Relaxed point defects in Pt3Tm (Pm-3m)

Each is one defect in a periodic cell, named by the atoms that it adds and removes. Nearby atoms may have rearranged, and its site needn't be the most stable one. Unless it was free, the lattice is the bulk crystal's, which may come from another functional.

One Tm vacancy (Pt36Tm11), relaxed in r2SCAN:
47
Lattice="4.0558 8.1115 4.0558 4.0558 4.0558 -8.1115 -8.1115 4.0558 4.0558" pbc="T T T"
Pt 2.079 4.056 -6.135
Pt 4.057 6.027 -6.141
Pt 2.028 2.028 -4.056
Tm 0.001 4.056 -4.057
Pt -2.08 6.134 -4.055
Pt 2.035 6.082 -4.067
Tm -0.003 8.109 -4.058
Tm 4.081 8.112 -4.081
Pt 6.141 10.196 -4.057
Pt -4.055 6.134 -2.08
Pt -2.079 8.108 -2.079
Pt 0 1.978 -1.976
Pt 2.023 4.049 -2.025
Pt -2.028 4.056 -2.028
Pt -0.007 6.087 -2.033
Pt 4.056 6.084 -2.028
Pt 2.035 8.112 -2.035
Pt -0.007 10.13 -2.028
Pt 4.067 10.141 -2.035
Pt 2.025 12.174 -2.023
Pt -1.976 1.978 0
Tm -4.057 4.056 0.001
Tm 0 4.056 0
Pt -2.033 6.087 -0.007
Pt 2.028 6.093 0.007
Tm -4.058 8.109 -0.003
Tm 0 8.112 0
Tm 4.058 8.114 0.003
Pt -2.028 10.13 -0.007
Pt 2.033 10.136 0.007
Tm 0 12.167 0
Pt -4.056 2.028 2.028
Pt -2.025 4.049 2.023
Pt 2.028 4.056 2.028
Pt -4.067 6.082 2.035
Pt 0.007 6.093 2.028
Pt -2.035 8.112 2.035
Pt 0.007 10.136 2.033
Pt -2.023 12.174 2.025
Pt -6.135 4.056 2.079
Pt 2.079 8.115 2.079
Pt -6.141 6.027 4.057
Pt -2.028 6.084 4.056
Tm -4.081 8.112 4.081
Tm 0.003 8.114 4.058
Pt -2.035 10.141 4.067
Pt -4.057 10.196 6.141

One Pt vacancy (Pt35Tm12), relaxed in r2SCAN:
47
Lattice="4.0558 8.1115 4.0558 4.0558 4.0558 -8.1115 -8.1115 4.0558 4.0558" pbc="T T T"
Tm 4.054 4.129 -8.035
Pt 2.029 2.051 -4.073
Pt 1.996 6.078 -4.082
Tm 4.057 8.038 -4.132
Tm 0 8.112 -4.056
Pt 6.084 10.139 -4.056
Pt -2.035 6.107 -4.034
Pt 4.051 6.081 -2.052
Pt 4.041 10.091 -2.055
Pt 0.005 2.03 -2.004
Pt -2.018 4.045 -1.997
Pt 2.028 4.056 -2.028
Pt 0.001 6.031 -1.98
Pt -4.058 6.106 -2.029
Pt -1.997 8.135 -2.025
Pt 2.032 8.084 -2.047
Pt 0.012 10.137 -2.032
Pt -1.991 12.147 -2.026
Pt 2.028 12.167 -2.028
Pt 6.047 12.187 -2.029
Tm -4.059 8.183 -0.076
Pt -2.05 2.029 0.036
Pt -2.028 6.084 0
Pt 2.027 6.06 0.017
Tm 0.02 8.1 0.007
Tm 4.056 8.112 0
Pt -2.005 10.139 -0.036
Pt 2.028 10.131 0.002
Tm 0.017 12.177 0.009
Tm 4.036 12.155 0.004
Tm 0.004 3.984 0.076
Pt -2.059 4.033 2.025
Pt -6.087 4.083 2.047
Pt -4.057 6.136 1.98
Pt 0.002 6.061 2.029
Pt -2.038 8.122 1.997
Pt 0 10.139 2.028
Pt -2.041 12.159 2.001
Pt 2.041 8.12 2.055
Pt -2.02 6.06 4.034
Tm -0.017 8.102 4.047
Tm -0.02 12.179 4.049
Pt -6.052 6.089 4.082
Tm -4.036 8.123 4.052
Pt -2.028 10.148 4.054
Pt -0.012 10.142 6.088
Pt -4.041 10.188 6.111
